Relaxed crystal structures

Sc5HfN5 (C2/m), relaxed in r2SCAN+rVV10:
{"group": "C2/m", "cell": {"a": 10.093, "b": 4.491, "c": 6.368, "beta": 108.59}, "sites": [["Sc", "2a", 0, 0, 0], ["Sc", "4i", 0.3232, 0, 0.1694], ["Sc", "4i", 0.3296, 0, 0.6573], ["Hf", "2c", 0, 0, 0.5], ["N", "2d", 0, 0.5, 0.5], ["N", "4i", 0.1643, 0, 0.3331], ["N", "4i", 0.165, 0, 0.8319]]}

KSc4O2N3 (R-3m), relaxed in r2SCAN+rVV10:
{"group": "R-3m", "cell": {"a": 3.184, "c": 41.585}, "sites": [["K", "3a", 0, 0, 0], ["O", "6c", 0, 0, 0.2863], ["Sc", "6c", 0, 0, 0.4063], ["N", "6c", 0, 0, 0.1044], ["Sc", "6c", 0, 0, 0.1978], ["N", "3b", 0, 0, 0.5]]}

CsSc4O2N3 (R-3m), relaxed in r2SCAN+rVV10:
{"group": "R-3m", "cell": {"a": 3.228, "c": 43.383}, "sites": [["Cs", "3a", 0, 0, 0], ["O", "6c", 0, 0, 0.2804], ["Sc", "6c", 0, 0, 0.4107], ["N", "6c", 0, 0, 0.1073], ["Sc", "6c", 0, 0, 0.1964], ["N", "3b", 0, 0, 0.5]]}

CsSc4O2N3 (P63/mmc), relaxed in r2SCAN+rVV10:
{"group": "P6_3/mmc", "cell": {"a": 3.228, "c": 28.906}, "sites": [["Cs", "2d", "1/3", "2/3", 0.75], ["O", "4f", "1/3", "2/3", 0.1707], ["Sc", "4e", 0, 0, 0.134], ["N", "4f", "1/3", "2/3", 0.589], ["Sc", "4f", "1/3", "2/3", 0.0446], ["N", "2a", 0, 0, 0]]}

Cs3Sc8Hf4O8N8 (R32), relaxed in r2SCAN+rVV10:
{"group": "R32", "cell": {"a": 6.372, "c": 36.782}, "sites": [["Cs", "9d", 0.6439, 0, 0], ["O", "6c", 0, 0, 0.3992], ["O", "18f", 0.4945, -0.0005, 0.401], ["Sc", "6c", 0, 0, 0.2388], ["Sc", "18f", 0.4999, -0.0004, 0.2389], ["N", "6c", 0, 0, 0.1319], ["N", "18f", 0.4997, -0.0006, 0.1319], ["Hf", "3b", 0, 0, 0.5], ["Hf", "9e", 0.5001, 0, 0.5]]}

Cs3Sc8Hf4O8N8 (R-3m), relaxed in r2SCAN+rVV10:
{"group": "R-3m", "cell": {"a": 6.37, "c": 36.847}, "sites": [["Cs", "3a", 0, 0, 0], ["Cs", "6c", 0, 0, 0.3276], ["O", "6c", 0, 0, 0.4021], ["O", "18h", 0.5004, 0.4996, 0.4002], ["Sc", "6c", 0, 0, 0.2374], ["Sc", "18h", 0.5001, 0.4999, 0.2392], ["N", "6c", 0, 0, 0.1321], ["N", "18h", 0.5004, 0.4996, 0.132], ["Hf", "3b", 0, 0, 0.5], ["Hf", "9d", 0.5, 0, 0.5]]}

Cs3Sc8Zr4O8N8 (R-3m), relaxed in r2SCAN+rVV10:
{"group": "R-3m", "cell": {"a": 6.399, "c": 36.953}, "sites": [["Cs", "3a", 0, 0, 0], ["Cs", "6c", 0, 0, 0.3276], ["O", "6c", 0, 0, 0.4019], ["O", "18h", 0.5005, 0.4995, 0.4], ["Sc", "6c", 0, 0, 0.2378], ["Sc", "18h", 0.5001, 0.4999, 0.2396], ["N", "6c", 0, 0, 0.1313], ["N", "18h", 0.5006, 0.4994, 0.1312], ["Zr", "3b", 0, 0, 0.5], ["Zr", "9d", 0.5, 0, 0.5]]}

Cs3Sc8Zr4O8N8 (P321), relaxed in r2SCAN+rVV10:
{"group": "P321", "cell": {"a": 6.4, "c": 12.294}, "sites": [["Cs", "3e", 0.317, 0, 0], ["O", "2c", 0, 0, 0.1987], ["O", "6g", 0.5051, -0.0004, 0.2019], ["Sc", "2d", "1/3", "2/3", 0.2813], ["Sc", "6g", 0.8338, 0.6673, 0.2824], ["N", "2d", "1/3", "2/3", 0.6067], ["N", "6g", 0.1665, 0.3328, 0.3934], ["Zr", "1b", 0, 0, 0.5], ["Zr", "3f", 0.4999, 0, 0.5]]}

Cs3Sc8Zr4O8N8 (P321), relaxed in r2SCAN:
{"group": "P321", "cell": {"a": 6.417, "c": 12.348}, "sites": [["Cs", "3e", 0.3178, 0, 0], ["O", "2c", 0, 0, 0.1998], ["O", "6g", 0.5045, -0.0004, 0.2029], ["Sc", "2d", "1/3", "2/3", 0.282], ["Sc", "6g", 0.8341, 0.6672, 0.2831], ["N", "2d", "1/3", "2/3", 0.6062], ["N", "6g", 0.1664, 0.3328, 0.3938], ["Zr", "1b", 0, 0, 0.5], ["Zr", "3f", 0.4998, 0, 0.5]]}

Cs3Sc8Zr4O8N8 (P3), relaxed in r2SCAN+rVV10:
{"group": "P3", "cell": {"a": 6.4, "c": 12.292}, "sites": [["Cs", "3d", 0.3172, 0.0021, 0], ["O", "1a", 0, 0, 0.2015], ["O", "1a", 0, 0, 0.8035], ["O", "3d", 0.5042, -0.0029, 0.2029], ["O", "3d", -0.0009, 0.5053, 0.8002], ["Zr", "1b", "1/3", "2/3", 0.2865], ["Sc", "1c", "2/3", "1/3", 0.7222], ["Sc", "3d", 0.8349, 0.6691, 0.2876], ["Sc", "3d", 0.668, 0.8343, 0.7183], ["N", "1b", "1/3", "2/3", 0.6097], ["N", "1c", "2/3", "1/3", 0.3947], ["N", "3d", 0.1673, 0.3347, 0.3946], ["N", "3d", 0.3332, 0.1666, 0.6082], ["Sc", "1a", 0, 0, 0.5028], ["Zr", "3d", 0.5006, 0.0016, 0.5035]]}

Cs3Sc8Zr4O8N8 (R-3m), relaxed in r2SCAN+rVV10:
{"group": "R-3m", "cell": {"a": 6.41, "c": 74.082}, "sites": [["Sc", "3a", 0, 0, 0], ["Sc", "9e", 0.5, 0, 0], ["O", "6c", 0, 0, 0.3198], ["O", "18h", 0.5008, 0.4992, 0.3184], ["Cs", "6c", 0, 0, 0.3774], ["Cs", "6c", 0, 0, 0.2847], ["Cs", "6c", 0, 0, 0.0438], ["O", "6c", 0, 0, 0.0829], ["O", "18h", 0.5001, 0.4999, 0.0822], ["Sc", "6c", 0, 0, 0.2382], ["Sc", "18h", 0.4995, 0.5005, 0.2387], ["N", "6c", 0, 0, 0.4473], ["N", "18h", 0.4995, 0.5005, 0.4473], ["Zr", "6c", 0, 0, 0.1314], ["Zr", "18h", 0.4999, 0.5001, 0.1314], ["N", "6c", 0, 0, 0.1844], ["N", "18h", 0.5001, 0.4999, 0.1844], ["Sc", "3b", 0, 0, 0.5], ["Sc", "9d", 0.5, 0, 0.5]]}

Cs3Sc8Zr4O8N8 (Cm), relaxed in r2SCAN+rVV10:
{"group": "Cm", "cell": {"a": 11.08, "b": 6.405, "c": 12.842, "beta": 106.25}, "sites": [["Cs", "2a", 0, 0, 0], ["Cs", "2a", 0.3256, 0, 0.979], ["Cs", "2a", 0.6723, 0, 0.0198], ["O", "2a", 0.4063, 0, 0.2068], ["O", "2a", 0.903, 0, 0.2013], ["O", "4b", 0.6563, 0.2506, 0.2027], ["O", "2a", 0.5966, 0, 0.7963], ["O", "2a", 0.0994, 0, 0.8026], ["O", "4b", 0.349, 0.2501, 0.8022], ["Sc", "2a", 0.1008, 0, 0.2914], ["Sc", "2a", 0.6002, 0, 0.2905], ["Zr", "4b", 0.3498, 0.2495, 0.2916], ["Sc", "2a", 0.9042, 0, 0.717], ["Sc", "2a", 0.4052, 0, 0.718], ["Sc", "4b", 0.6562, 0.2491, 0.7206], ["N", "2a", 0.202, 0, 0.6083], ["N", "2a", 0.7028, 0, 0.6087], ["N", "4b", 0.4534, 0.2508, 0.6092], ["N", "2a", 0.8015, 0, 0.3955], ["N", "2a", 0.3012, 0, 0.3957], ["N", "4b", 0.5507, 0.2503, 0.3958], ["Zr", "2a", 0.5044, 0, 0.5058], ["Zr", "2a", 0.0048, 0, 0.5062], ["Sc", "4b", 0.2521, 0.2499, 0.5049]]}
